Relaxed structures from a DFT study of Ga on Si's site next to In on Si's site in Si (Fd-3m)

They can include metastable forms and reference structures, such as a clean host or a free molecule. Learned potentials proposed many of the starting structures, and made any amorphous part.

A periodic cell (GaInSi254), relaxed in r2SCAN:
256
Lattice="-10.8885 10.8885 10.8885 10.8885 -10.8885 10.8885 10.8885 10.8885 -10.8885" pbc="T T T"
Si 14.968 6.769 -6.77
Si 6.804 9.527 -6.804
Si 12.168 9.345 -6.724
Si 16.335 5.42 -5.422
Si 13.609 8.104 -5.385
Si 8.158 8.161 -5.442
Si 5.445 10.891 -5.442
Si 10.883 10.862 -5.439
Si 14.969 4.067 -4.068
Si 6.799 6.805 -4.081
Si 4.083 9.53 -4.084
Si 9.514 9.52 -4.07
Si 6.81 12.252 -4.085
Si 4.084 14.969 -4.085
Si 12.245 6.763 -4.04
Si 5.447 2.743 -2.745
Si 10.891 2.719 -2.721
Si 8.166 5.446 -2.722
Si 13.611 5.416 -2.694
Si 5.442 8.168 -2.721
Si 10.886 8.161 -2.715
Si 2.724 10.889 -2.721
Si 8.159 10.889 -2.715
Si 5.447 13.614 -2.721
Si 4.08 1.396 -1.397
Si 9.532 1.363 -1.361
Si 14.97 1.354 -1.355
Si 6.807 4.086 -1.363
Si 17.688 4.084 -1.361
Si 4.082 6.808 -1.362
Si 9.525 6.805 -1.355
Si 14.971 6.803 -1.358
Si 1.367 9.528 -1.355
Si 6.8 9.528 -1.357
Si 12.247 9.527 -1.36
Si 4.085 12.25 -1.362
Si 4.062 17.693 -1.361
Si 12.249 4.066 -1.343
Si 2.72 2.781 -0.062
Si 16.332 -0.003 0.003
Si 5.466 0.1 -0.022
Si 8.189 2.743 -0.003
Si 13.612 2.711 0.012
Si 19.047 2.723 -0.004
Si 5.445 5.446 -0.001
Si 10.898 5.451 0.003
Si 2.724 8.166 0.003
Si 8.165 8.168 0.002
Si 0.01 10.886 0.012
Si 5.441 10.889 0.003
Si 2.723 13.609 0
Si 2.621 19.032 -0.022
Si 1.279 1.442 1.179
Si 9.528 -1.359 1.364
Si 14.971 -1.36 1.363
Si 6.841 1.396 1.364
Si 12.248 1.356 1.366
Si 17.692 1.362 1.362
Si 4.084 4.086 1.36
Si 9.542 4.098 1.364
Si 14.972 4.082 1.364
Si 1.359 6.806 1.362
Si 6.806 6.808 1.362
Si 12.256 6.81 1.363
Si -1.361 9.526 1.364
Si 4.081 9.527 1.363
Si 9.528 9.53 1.36
Si 1.365 12.249 1.366
Si 6.806 12.25 1.359
Si 4.08 14.97 1.364
Si 1.325 17.657 1.364
Si 16.332 -2.72 2.72
Si 8.171 0.002 2.725
Si 13.611 0 2.724
Si 19.052 -0.004 2.719
Si -0.005 2.726 2.696
Si 10.89 2.723 2.723
Si 16.334 2.723 2.725
Si 5.506 2.781 2.724
Si 2.725 5.446 2.719
Si 13.612 5.444 2.723
Si 8.193 5.472 2.721
Si -0.002 8.164 2.725
Si 5.441 8.166 2.72
Si 10.898 8.177 2.721
Si -2.724 10.886 2.723
Si 2.72 10.887 2.724
Si 8.165 10.889 2.72
Si -0.002 13.607 2.723
Si 5.444 13.609 2.721
Si 2.719 16.327 2.725
Si -0.06 18.992 2.724
Si 5.466 -2.745 2.823
In 2.618 0.103 2.826
Si 9.532 -4.084 4.086
Si 14.97 -4.078 4.077
Si 6.841 -1.359 4.119
Si 12.248 -1.357 4.079
Si -1.344 1.346 4.069
Si 9.53 1.364 4.087
Si 14.973 1.361 4.084
Si -4.079 4.081 4.086
Si 1.375 4.065 4.069
Si 6.846 4.125 4.088
Si 12.251 4.083 4.083
Si -1.36 6.799 4.086
Si 4.082 6.806 4.085
Si 9.543 6.823 4.083
Si -4.083 9.524 4.085
Si 1.36 9.525 4.084
Si 6.799 9.528 4.077
Si -1.362 12.246 4.083
Si 4.078 12.249 4.079
Si 1.357 14.967 4.087
Si 6.805 14.966 4.086
Si -1.405 17.652 4.088
Si 4.264 1.442 4.165
Si 10.891 -5.444 5.442
Si 13.612 -2.711 5.434
Si 10.89 0 5.446
Si -2.709 2.714 5.437
Si 2.748 2.726 5.449
Si 8.173 2.727 5.45
Si 13.61 2.721 5.444
Si -5.442 5.445 5.449
Si 0.007 5.43 5.437
Si 10.89 5.444 5.441
Si 5.448 5.451 5.446
Si -2.724 8.163 5.449
Si 2.719 8.164 5.446
Si 8.159 8.168 5.435
Si -5.444 10.886 5.444
Si 0 10.887 5.444
Si 5.432 10.886 5.434
Si -2.724 13.608 5.441
Si 2.721 13.607 5.446
Si 8.165 13.607 5.442
Si -0.006 16.325 5.45
Si 8.189 -2.726 5.466
Si 5.506 0.001 5.504
Si 14.969 -6.791 6.79
Si 6.807 -4.086 6.809
Si 12.249 -4.066 6.789
Si 4.084 -1.363 6.809
Si 9.542 -1.359 6.821
Si 1.375 1.346 6.788
Si 6.846 1.365 6.848
Si 12.251 1.36 6.806
Si -1.359 4.08 6.803
Si 4.089 4.095 6.818
Si 9.533 4.085 6.809
Si -4.089 6.81 6.816
Si 1.358 6.799 6.804
Si 6.805 6.81 6.807
Si 12.247 6.805 6.801
Si -1.359 9.525 6.803
Si 4.08 9.526 6.805
Si 9.512 9.529 6.79
Si 1.361 12.246 6.806
Si 6.786 12.248 6.789
Si -4.084 12.251 6.801
Si -1.365 14.965 6.809
Si 13.611 -5.417 8.139
Si 10.866 8.163 8.143
Si 8.138 10.887 8.139
Si 8.166 -5.445 8.169
Si 5.445 -2.724 8.169
Si 10.898 -2.721 8.174
Si 2.725 -0.004 8.169
Si 8.193 -0.002 8.195
Si 0.007 2.714 8.153
Si 5.448 2.723 8.174
Si 10.89 2.718 8.168
Si -2.724 5.445 8.168
Si 8.163 5.443 8.166
Si 13.603 5.437 8.16
Si 2.72 5.451 8.174
Si -5.456 8.177 8.182
Si -0.005 8.163 8.168
Si 5.441 8.167 8.168
Si -2.716 10.895 8.16
Si 2.72 10.886 8.167
Si 5.441 13.6 8.174
Si 12.245 -6.763 9.487
Si 9.525 -4.079 9.528
Si 6.806 -1.361 9.531
Si -1.36 1.363 9.523
Si 4.082 1.362 9.529
Si 9.543 1.36 9.546
Si -4.089 4.093 9.533
Si 1.358 4.081 9.523
Si 6.805 4.084 9.533
Si 12.247 4.078 9.528
Si -1.372 6.81 9.533
Si 4.082 6.809 9.532
Si 9.523 6.803 9.526
Si -4.084 9.547 9.527
Si 1.359 9.524 9.527
Si 6.801 9.527 9.526
Si 12.214 9.529 9.492
Si 9.484 12.253 9.487
Si 10.829 10.889 10.827
Si 5.442 -5.444 10.891
Si 10.886 -5.438 10.884
Si 2.724 -2.72 10.889
Si 8.165 -2.721 10.891
Si -0.002 0.002 10.887
Si 5.441 -0.003 10.889
Si -2.724 2.726 10.886
Si 2.719 2.723 10.887
Si 8.159 2.711 10.891
Si -0.005 5.445 10.886
Si 5.441 5.445 10.89
Si 10.866 5.42 10.886
Si -5.456 5.458 10.9
Si -2.738 8.177 10.9
Si 2.72 8.168 10.891
Si 8.163 8.164 10.887
Si 0 10.886 10.888
Ga -6.59 9.311 12.034
Si 9.514 -6.793 12.243
Si 1.36 1.361 12.248
Si -1.359 4.08 12.248
Si 4.08 4.082 12.249
Si 1.359 6.804 12.247
Si 9.524 9.526 12.249
Si 6.8 -4.08 12.251
Si 4.081 -1.36 12.25
Si 6.799 1.354 12.251
Si 9.511 4.067 12.252
Si -4.084 6.804 12.27
Si 6.801 6.803 12.25
Si 8.159 -5.438 13.612
Si 5.441 -2.72 13.612
Si 2.72 0 13.61
Si 0 2.721 13.611
Si 5.432 2.711 13.609
Si -2.716 5.437 13.618
Si 2.72 5.444 13.609
Si 8.138 5.416 13.61
Si 0 8.165 13.609
Si 4.085 -4.085 14.973
Si 1.365 -1.357 14.973
Si -1.362 1.36 14.97
Si 4.078 1.356 14.973
Si 1.361 4.083 14.97
Si 6.786 4.066 14.971
Si 2.723 -2.723 16.332
Si -0.002 0 16.33
Si 2.721 2.723 16.33
Si 5.441 5.451 16.323
Si 4.08 -1.359 17.693
Si 1.357 1.364 17.691
Si -1.365 4.085 17.688
Si 2.719 0.002 19.05
Si -0.006 2.727 19.048

A periodic cell (GaInSi254, charge -1, net moment 1 μB), relaxed in r2SCAN:
256
Lattice="-10.8885 10.8885 10.8885 10.8885 -10.8885 10.8885 10.8885 10.8885 -10.8885" pbc="T T T"
Si 9.532 9.528 -9.526
Si 8.168 10.887 -8.168
Si 14.976 6.787 -6.783
Si 6.806 9.528 -6.804
Si 12.165 9.393 -6.721
Si 10.884 5.44 -5.44
Si 16.331 5.429 -5.43
Si 13.601 8.119 -5.403
Si 8.162 8.163 -5.441
Si 5.446 10.89 -5.443
Si 10.873 10.862 -5.429
Si 14.971 4.072 -4.071
Si 6.801 6.805 -4.082
Si 4.084 9.529 -4.084
Si 9.507 9.528 -4.063
Si 6.808 12.252 -4.083
Si 12.25 6.773 -4.049
Si 5.442 2.736 -2.737
Si 10.89 2.719 -2.72
Si 8.165 5.445 -2.721
Si 13.61 5.421 -2.699
Si 5.442 8.167 -2.72
Si 10.885 8.163 -2.718
Si 2.723 10.889 -2.721
Si 8.152 10.887 -2.708
Si 5.446 13.613 -2.722
Si 4.087 1.383 -1.379
Si 9.528 1.362 -1.363
Si 14.971 1.355 -1.356
Si 6.806 4.083 -1.362
Si 17.69 4.084 -1.361
Si 4.083 6.805 -1.361
Si 9.526 6.805 -1.357
Si 1.367 9.528 -1.356
Si 6.796 9.528 -1.352
Si 4.084 12.252 -1.361
Si 4.058 17.683 -1.372
Si 12.25 4.069 -1.346
Si 10.886 -0.002 0
Si 16.334 -0.002 0.003
Si 5.475 0.058 -0.032
Si 8.181 2.736 0.002
Si 13.611 2.713 0.01
Si 2.713 2.763 -0.047
Si 5.442 5.441 0.002
Si 10.896 5.449 0.002
Si 2.723 8.165 0.003
Si 8.164 8.167 0.002
Si 0.009 10.888 0.01
Si 5.439 10.89 0.005
Si 2.723 13.613 0
Si 2.664 19.023 -0.031
Si 1.276 1.445 1.227
Si 9.523 -1.36 1.362
Si 14.972 -1.359 1.363
Si 6.823 1.383 1.357
Si 12.247 1.356 1.365
Si 17.695 1.362 1.362
Si 4.082 4.078 1.362
Si 9.538 4.095 1.361
Si 14.972 4.082 1.363
Si 1.36 6.803 1.362
Si 6.805 6.805 1.361
Si 12.255 6.81 1.362
Si -1.361 9.526 1.363
Si 4.081 9.527 1.363
Si 9.528 9.529 1.36
Si 1.365 12.252 1.365
Si 6.805 12.252 1.36
Si 4.082 14.975 1.362
Si 1.339 17.676 1.357
Si 10.886 -2.722 2.721
Si 16.334 -2.72 2.721
Si 8.162 0.001 2.723
Si 13.61 -0.001 2.722
Si -0.016 2.737 2.696
Si 10.888 2.722 2.723
Si 16.335 2.723 2.724
Si 5.491 2.763 2.731
Si 2.723 5.442 2.721
Si 13.612 5.445 2.723
Si 8.189 5.467 2.723
Si -0.001 8.164 2.724
Si 5.441 8.165 2.721
Si 10.898 8.176 2.721
Si -2.723 10.887 2.723
Si 2.722 10.888 2.722
Si 8.165 10.889 2.721
Si 0 13.611 2.723
Si 5.444 13.613 2.721
Si 2.721 16.336 2.723
Si -0.041 19.008 2.731
Si 5.475 -2.754 2.78
In 2.691 0.031 2.753
Si 9.528 -4.085 4.084
Si 14.971 -4.078 4.077
Si 6.823 -1.365 4.106
Si 12.247 -1.358 4.079
Si -1.346 1.352 4.074
Si 9.525 1.361 4.084
Si 14.973 1.357 4.08
Si -4.08 4.083 4.086
Si 1.37 4.067 4.074
Si 6.837 4.117 4.083
Si 12.25 4.082 4.082
Si -1.361 6.802 4.085
Si 4.082 6.803 4.084
Si 9.541 6.82 4.082
Si -4.083 9.526 4.085
Si 1.364 9.526 4.08
Si 6.8 9.528 4.077
Si -1.36 12.249 4.082
Si 4.079 12.252 4.079
Si 1.36 14.974 4.084
Si -1.395 17.661 4.083
Si 4.217 1.445 4.168
Si 10.89 -5.443 5.442
Si 13.611 -2.712 5.435
Si 10.888 0.001 5.444
Si -2.712 2.715 5.437
Si 8.17 2.726 5.448
Si 13.611 2.715 5.437
Si -5.442 5.444 5.447
Si 0.006 5.433 5.437
Si 5.447 5.448 5.447
Si 10.891 5.446 5.443
Si -2.722 8.164 5.447
Si 2.72 8.164 5.445
Si 8.161 8.168 5.437
Si -5.445 10.887 5.447
Si 0.007 10.888 5.437
Si 5.434 10.888 5.435
Si -2.724 13.608 5.443
Si 2.721 13.611 5.444
Si 8.164 13.609 5.442
Si 8.181 -2.72 5.458
Si 5.491 0.009 5.485
Si 2.748 2.737 5.459
Si 14.971 -6.794 6.794
Si 6.806 -4.084 6.806
Si 12.25 -4.068 6.791
Si 4.082 -1.36 6.8
Si 9.539 -1.361 6.817
Si 1.37 1.352 6.789
Si 6.837 1.36 6.839
Si 12.25 1.36 6.804
Si -1.36 4.081 6.804
Si 4.082 4.103 6.825
Si 9.531 4.084 6.807
Si 14.971 4.072 6.794
Si -4.089 6.811 6.815
Si 1.358 6.802 6.805
Si 6.805 6.809 6.806
Si 12.248 6.803 6.804
Si -6.807 9.528 6.809
Si -1.351 9.528 6.794
Si 4.081 9.526 6.805
Si 9.515 9.527 6.794
Si 1.362 12.249 6.804
Si 6.79 12.248 6.791
Si -4.082 12.25 6.804
Si -1.363 14.968 6.807
Si 13.61 -5.421 8.143
Si 8.143 10.889 8.143
Si 10.884 -8.163 8.163
Si 8.165 -5.444 8.167
Si 5.442 -2.721 8.164
Si 10.896 -2.72 8.172
Si 2.723 -0.002 8.165
Si 8.19 0 8.19
Si 0.007 2.715 8.156
Si 5.447 2.725 8.17
Si 10.891 2.72 8.168
Si -2.723 5.445 8.167
Si 8.165 5.445 8.167
Si 13.611 5.428 8.15
Si 2.723 5.458 8.18
Si -5.451 8.173 8.182
Si -0.003 8.164 8.166
Si 5.443 8.168 8.169
Si 10.874 8.168 8.151
Si -8.168 10.889 8.17
Si -2.706 10.887 8.15
Si 2.721 10.887 8.167
Si 5.442 13.603 8.172
Si 12.25 -6.772 9.495
Si 4.083 -4.084 9.528
Si 9.526 -4.08 9.528
Si 1.36 -1.361 9.526
Si 6.805 -1.361 9.528
Si -1.361 1.363 9.524
Si 4.082 1.362 9.526
Si 9.541 1.36 9.543
Si -4.089 4.092 9.533
Si 1.358 4.083 9.524
Si 6.805 4.084 9.531
Si 12.248 4.082 9.526
Si -1.371 6.811 9.533
Si 4.082 6.814 9.537
Si 9.527 6.804 9.527
Si 1.358 9.526 9.527
Si 6.805 9.527 9.527
Si 12.227 9.523 9.509
Si -4.072 9.552 9.516
Si 9.493 12.249 9.495
Si 10.847 10.897 10.842
Si 8.162 -8.164 10.885
Si 5.442 -5.442 10.889
Si 10.885 -5.441 10.885
Si 2.723 -2.72 10.887
Si 8.164 -2.72 10.889
Si -0.001 0.001 10.886
Si 5.441 -0.002 10.887
Si -2.722 2.725 10.886
Si 2.72 2.723 10.886
Si 8.161 2.714 10.891
Si -0.003 5.444 10.886
Si 5.443 5.446 10.891
Si 10.874 5.429 10.891
Si -5.451 5.459 10.895
Si -2.738 8.173 10.895
Si 2.72 8.171 10.894
Si 8.169 8.168 10.89
Ga -6.655 9.377 12.1
Si 4.081 -1.359 12.249
Si 1.364 1.357 12.248
Si -1.351 4.072 12.25
Si 4.081 4.082 12.249
Si 9.515 4.072 12.25
Si 1.358 6.805 12.249
Si 6.805 6.805 12.25
Si 9.507 -6.786 12.251
Si 6.796 -4.074 12.25
Si 6.8 1.355 12.25
Si -4.072 6.794 12.274
Si 8.152 -5.43 13.61
Si 5.439 -2.717 13.612
Si 2.722 -0.001 13.611
Si 0.006 2.715 13.61
Si 5.434 2.712 13.61
Si -2.706 5.428 13.61
Si 2.721 5.445 13.609
Si 8.143 5.421 13.611
Si 4.084 -4.084 14.974
Si 1.365 -1.358 14.974
Si -1.36 1.36 14.971
Si 4.079 1.356 14.974
Si -4.082 4.082 14.973
Si 1.362 4.082 14.971
Si 6.79 4.069 14.971
Si 2.723 -2.722 16.335
Si -0.001 0.001 16.333
Si 2.721 2.722 16.333
Si 5.441 5.449 16.325
Si 1.36 1.361 17.696
Si -1.363 4.084 17.69

A periodic cell (GaInSi254, charge -2), relaxed in r2SCAN:
256
Lattice="-10.8885 10.8885 10.8885 10.8885 -10.8885 10.8885 10.8885 10.8885 -10.8885" pbc="T T T"
Si 10.882 10.883 -10.883
Si 10.882 8.166 -8.165
Si 8.197 10.92 -8.143
Si 9.512 6.808 -6.808
Si 12.244 9.528 -6.805
Si 6.805 14.967 -6.805
Si 6.896 9.618 -6.724
Si 5.45 5.404 -5.404
Si 10.88 5.449 -5.449
Si 8.186 8.182 -5.416
Si 13.607 8.165 -5.446
Si 5.46 10.908 -5.416
Si 4.107 4.056 -4.056
Si 9.523 4.084 -4.084
Si 14.972 4.099 -4.099
Si 6.809 6.793 -4.085
Si 12.246 6.805 -4.083
Si 9.549 9.52 -4.06
Si 6.797 12.272 -4.06
Si 4.082 14.968 -4.083
Si 5.436 2.694 -2.693
Si 10.886 2.724 -2.724
Si 16.329 2.745 -2.745
Si 13.609 5.447 -2.725
Si 8.17 5.452 -2.717
Si 5.442 8.165 -2.735
Si 10.906 8.168 -2.703
Si 2.729 10.893 -2.717
Si 8.167 10.89 -2.722
Si 5.446 13.628 -2.703
Si 2.724 16.331 -2.725
Si 9.525 1.361 -1.36
Si 14.978 1.392 -1.392
Si 20.414 1.36 -1.36
Si 1.365 4.088 -1.366
Si 6.805 4.081 -1.363
Si 12.249 4.085 -1.361
Si 4.082 6.805 -1.37
Si 9.534 6.803 -1.354
Si 6.801 9.524 -1.368
Si 4.081 12.257 -1.354
Si 1.362 14.972 -1.361
Si 4.085 1.34 -1.34
Si 5.443 -0.014 0.015
Si 10.888 0.002 -0.001
Si 16.309 0.032 -0.031
Si 2.72 2.72 0
Si 8.163 2.724 0
Si 13.607 2.721 -0.003
Si 19.049 2.716 0.006
Si 5.442 5.445 -0.005
Si 10.891 5.446 0.005
Si 16.331 5.441 0.001
Si 2.722 8.165 -0.005
Si 8.165 8.167 -0.003
Si 0.002 10.886 0
Si 5.444 10.887 -0.003
Si 2.724 13.613 0.005
Si 2.719 19.054 0.001
Si 14.89 -1.27 1.27
Si 4.081 -1.369 1.369
Si 9.534 -1.364 1.365
Si 20.403 -1.364 1.364
Si 17.69 1.349 1.364
Si 1.359 1.363 1.36
Si 6.806 1.359 1.363
Si 12.226 1.384 1.369
Si -1.36 4.082 1.36
Si 4.083 4.084 1.358
Si 9.515 4.095 1.363
Si 14.971 4.078 1.361
Si 1.361 6.806 1.358
Si 6.8 6.808 1.358
Si 12.253 6.805 1.366
Si -1.364 9.528 1.363
Si 4.085 9.523 1.358
Si 9.525 9.525 1.36
Si 1.372 12.238 1.363
Si 6.803 12.247 1.36
Si -1.339 14.949 1.369
Si 4.082 14.975 1.366
Si 1.356 17.694 1.361
Si 5.445 -2.725 2.725
Si 10.901 -2.724 2.724
In 16.319 -2.735 2.735
Si 2.719 -0.001 2.723
Si 8.169 -0.001 2.722
Si 13.582 0.02 2.706
Si 0.023 2.745 2.725
Si 5.443 2.722 2.722
Si 10.869 2.74 2.72
Si 16.331 2.716 2.723
Si -2.723 5.441 2.723
Si 13.612 5.441 2.723
Si 2.731 5.453 2.721
Si 8.157 5.453 2.722
Si 0 8.166 2.721
Si 5.441 8.164 2.721
Si 10.888 8.167 2.723
Si -2.724 10.892 2.722
Si 2.73 10.88 2.722
Si 8.152 10.874 2.723
Si 0.017 13.591 2.72
Si 5.445 13.611 2.723
Si -2.703 16.304 2.706
Si 2.718 16.335 2.723
Si 4.081 -4.08 4.08
Si 9.536 -4.084 4.084
Si 6.808 -1.366 4.081
Si 12.251 -1.357 4.095
Si 14.974 1.347 4.081
Si -1.331 1.392 4.077
Si 4.082 1.36 4.083
Si 9.52 1.368 4.086
Si 1.376 4.099 4.083
Si 6.8 4.087 4.084
Si 12.249 4.08 4.084
Si -1.362 6.804 4.083
Si 4.086 6.808 4.085
Si 9.526 6.806 4.084
Si 1.364 9.523 4.084
Si 6.797 9.519 4.085
Si -1.354 12.243 4.085
Si 4.083 12.249 4.084
Si 9.506 12.228 4.081
Si -4.08 14.974 4.095
Si 1.357 14.972 4.084
Ga 14.867 -4.188 4.188
Si 5.445 -5.435 5.435
Si 10.901 -5.444 5.444
Si 8.171 -2.724 5.444
Si -0.001 0.003 5.448
Si 5.444 -0.009 5.436
Si 10.883 0.004 5.437
Si -2.72 2.721 5.448
Si 2.724 2.725 5.446
Si 8.161 2.725 5.442
Si 13.615 2.714 5.44
Si 0.002 5.447 5.446
Si 5.443 5.446 5.448
Si 10.891 5.443 5.442
Si 16.331 5.441 5.443
Si -2.731 8.166 5.436
Si 2.724 8.165 5.448
Si 8.165 8.166 5.447
Si 0.002 10.883 5.442
Si 5.443 10.888 5.447
Si -2.719 13.606 5.436
Si 2.72 13.613 5.442
Si 13.57 -2.716 5.484
Si 9.532 -6.801 6.801
Si 6.808 -4.082 6.805
Si 12.222 -4.058 6.832
Si 4.082 -1.366 6.802
Si 9.529 -1.361 6.808
Si 14.959 -1.357 6.803
Si 6.803 1.349 6.794
Si 1.362 1.361 6.806
Si 12.25 1.357 6.805
Si -1.362 4.085 6.806
Si 4.082 4.083 6.809
Si 9.527 4.083 6.804
Si -4.088 6.805 6.802
Si 1.361 6.805 6.809
Si 6.805 6.805 6.81
Si 12.265 6.806 6.79
Si -6.805 9.53 6.805
Si -1.374 9.526 6.794
Si 4.083 9.528 6.81
Si 9.528 9.528 6.807
Si 1.36 12.249 6.804
Si -4.084 12.252 6.808
Si 6.806 12.251 6.807
Si 5.446 2.703 8.149
Si -0.02 8.168 8.149
Si 10.911 8.163 8.143
Si 10.888 -8.166 8.167
Si 8.166 -5.446 8.168
Si 13.611 -5.444 8.153
Si 5.445 -2.723 8.166
Si 10.86 -2.73 8.195
Si 2.724 -0.005 8.164
Si 8.166 -0.003 8.164
Si 0.001 2.724 8.169
Si 10.89 2.72 8.165
Si -2.728 5.446 8.164
Si 2.726 5.449 8.175
Si 8.169 5.441 8.167
Si -5.446 8.167 8.166
Si 5.443 8.166 8.173
Si -8.168 10.889 8.168
Si -2.725 10.889 8.164
Si 2.718 10.892 8.167
Si 8.16 10.883 8.173
Si 6.806 -6.806 9.526
Si 4.083 -4.084 9.528
Si 9.506 -4.081 9.549
Si 1.372 -1.363 9.54
Si 6.803 -1.36 9.53
Si 12.246 -1.361 9.525
Si -1.362 1.361 9.529
Si 4.081 1.354 9.52
Si 9.527 1.36 9.528
Si -4.085 4.095 9.54
Si 1.361 4.084 9.531
Si 6.797 4.06 9.505
Si -6.807 6.806 9.528
Si -1.368 6.803 9.52
Si 4.086 6.808 9.542
Si 9.558 6.812 9.497
Si -4.083 9.525 9.53
Si 1.338 9.52 9.505
Si 6.802 9.524 9.54
Si 10.886 -5.446 10.888
Si 2.73 -2.722 10.897
Si 8.151 -2.723 10.903
Si 0.002 0 10.891
Si 5.444 0.003 10.89
Si -2.722 2.724 10.891
Si 2.73 2.718 10.885
Si 8.167 2.722 10.887
Si 5.46 5.416 10.869
Si 10.887 5.441 10.886
Si -5.445 5.453 10.897
Si -0.005 5.452 10.885
Si 8.197 8.143 10.857
Si -2.719 8.167 10.89
Si 2.693 8.183 10.869
Si 1.358 1.364 12.25
Si -1.359 4.081 12.25
Si 4.071 4.086 12.246
Si 6.896 6.724 12.159
Si 1.363 6.793 12.246
Si 6.797 -4.085 12.258
Si 4.085 -1.358 12.254
Si 6.802 1.368 12.253
Si -4.08 6.808 12.254
Si 5.441 -2.721 13.613
Si 2.722 0.006 13.612
Si -0.029 2.694 13.619
Si 5.442 2.735 13.612
Si -2.717 5.445 13.612
Si 2.682 5.404 13.605
Si 1.334 4.056 14.947
Si 4.086 -4.085 14.969
Si 1.361 -1.358 14.971
Si 6.8 -1.358 14.969
Si 4.082 1.37 14.973
Si -4.081 4.084 14.971
Si 2.731 -2.72 16.324
Si -0.002 0.001 16.334
Si 5.442 0.006 16.333
Si -2.722 2.72 16.334
Si 2.722 2.735 16.332
Si 1.365 1.366 17.689
Si 1.359 -1.36 20.415
